Relaxed structures: P4/mmm FePt(100) on Im-3m Mo(110)

2 cells of FePt(100) on 3 of Mo(110), with [010] along [1-1-1]; the film is strained by +4.0% and +0.0% in the plane and −2.2% along its normal. The learned potential PET-MAD placed the film on the substrate, for up to three pairs of terminations. DFT then relaxed up to 6 Å on each side of the interface, with the rest of the substrate held and the rest of the film rigid, and the same atoms of each slab alone.

The interface (10 Fe, 18 Mo and 10 Pt atoms), relaxed in r2SCAN+rVV10:
38
Lattice="2.727 0 0 0 7.713 0 0 0 38.4" pbc="T T F"
Mo 0.908 1.288 6.756
Mo 2.726 3.859 6.756
Mo 1.817 6.43 6.756
Mo 0 0 8.877
Mo 1.818 2.571 8.877
Mo 0.909 5.142 8.877
Mo 0.909 1.286 11.102
Mo 0 3.857 11.102
Mo 1.818 6.428 11.102
Mo 1.813 2.584 13.32
Mo 0.912 5.134 13.322
Mo 0.007 7.711 13.308
Mo 0.919 1.303 15.486
Mo 1.836 6.405 15.511
Mo 2.717 3.869 15.596
Mo 0.094 0.021 17.573
Mo 1.715 2.515 17.782
Mo 0.91 5.193 17.858
Fe 2.363 3.762 19.75
Fe 1.933 7.467 19.757
Pt 0.793 1.762 20.73
Pt 0.811 5.6 20.883
Fe 2.126 3.658 22.276
Fe 2.208 7.543 22.273
Pt 0.806 1.741 23.513
Pt 0.805 5.601 23.561
Fe 2.172 3.672 24.885
Fe 2.172 7.529 24.885
Pt 0.809 1.744 26.218
Pt 0.809 5.601 26.218
Fe 2.172 3.672 27.552
Fe 2.172 7.529 27.552
Pt 0.809 1.744 28.886
Pt 0.809 5.601 28.886
Fe 2.172 3.672 30.22
Fe 2.172 7.529 30.22
Pt 0.809 1.744 31.554
Pt 0.809 5.601 31.554

The strained slab of P4/mmm FePt(100) alone (10 Fe and 10 Pt atoms), relaxed in r2SCAN+rVV10:
20
Lattice="2.727 0 0 0 7.713 0 0 0 25.6" pbc="T T F"
Fe 2.315 3.68 7.03
Fe 2.315 7.537 7.03
Pt 0.952 1.752 8.019
Pt 0.952 5.608 8.019
Fe 2.316 3.68 9.454
Fe 2.316 7.537 9.454
Pt 0.952 1.752 10.774
Pt 0.952 5.608 10.774
Fe 2.316 3.68 12.133
Fe 2.316 7.537 12.133
Pt 0.952 1.752 13.467
Pt 0.952 5.608 13.467
Fe 2.316 3.68 14.801
Fe 2.316 7.537 14.801
Pt 0.952 1.752 16.135
Pt 0.952 5.608 16.135
Fe 2.316 3.68 17.469
Fe 2.316 7.537 17.469
Pt 0.952 1.752 18.802
Pt 0.952 5.608 18.802

The interface (10 Fe, 18 Mo and 10 Pt atoms), relaxed in r2SCAN+rVV10:
38
Lattice="2.727 0 0 0 7.713 0 0 0 38.4" pbc="T T F"
Mo 0.908 1.288 6.633
Mo 2.726 3.859 6.633
Mo 1.817 6.43 6.633
Mo 0 0 8.753
Mo 1.818 2.571 8.753
Mo 0.909 5.142 8.753
Mo 0.909 1.286 10.979
Mo 0 3.857 10.979
Mo 1.818 6.428 10.979
Mo 2.725 0.007 13.191
Mo 1.818 2.571 13.202
Mo 0.911 5.135 13.191
Mo 0.929 1.281 15.437
Mo 2.706 3.861 15.437
Mo 1.818 6.427 15.369
Mo 1.817 2.569 17.639
Mo 0.841 5.172 17.568
Mo 0.067 7.681 17.566
Pt 1.561 0.737 19.728
Pt 2.075 4.393 19.727
Fe 0.455 6.421 20.949
Fe 0.455 2.564 21.197
Pt 1.808 0.569 22.397
Pt 1.827 4.559 22.396
Fe 0.454 2.564 23.736
Fe 0.454 6.42 23.793
Pt 1.818 0.635 25.095
Pt 1.818 4.492 25.095
Fe 0.455 2.564 26.429
Fe 0.455 6.42 26.429
Pt 1.818 0.635 27.762
Pt 1.818 4.492 27.762
Fe 0.455 2.564 29.096
Fe 0.455 6.42 29.096
Pt 1.818 0.635 30.43
Pt 1.818 4.492 30.43
Fe 0.455 2.564 31.764
Fe 0.455 6.42 31.764

The strained slab of P4/mmm FePt(100) alone (10 Fe and 10 Pt atoms), relaxed in r2SCAN+rVV10:
20
Lattice="2.727 0 0 0 7.713 0 0 0 25.6" pbc="T T F"
Pt 1.815 0.632 6.842
Pt 1.815 4.489 6.842
Fe 0.452 2.561 8.076
Fe 0.452 6.417 8.076
Pt 1.816 0.632 9.475
Pt 1.816 4.489 9.475
Fe 0.453 2.561 10.83
Fe 0.453 6.417 10.83
Pt 1.817 0.632 12.133
Pt 1.817 4.489 12.133
Fe 0.453 2.561 13.467
Fe 0.453 6.417 13.467
Pt 1.817 0.632 14.801
Pt 1.817 4.489 14.801
Fe 0.453 2.561 16.135
Fe 0.453 6.417 16.135
Pt 1.817 0.632 17.469
Pt 1.817 4.489 17.469
Fe 0.453 2.561 18.802
Fe 0.453 6.417 18.802
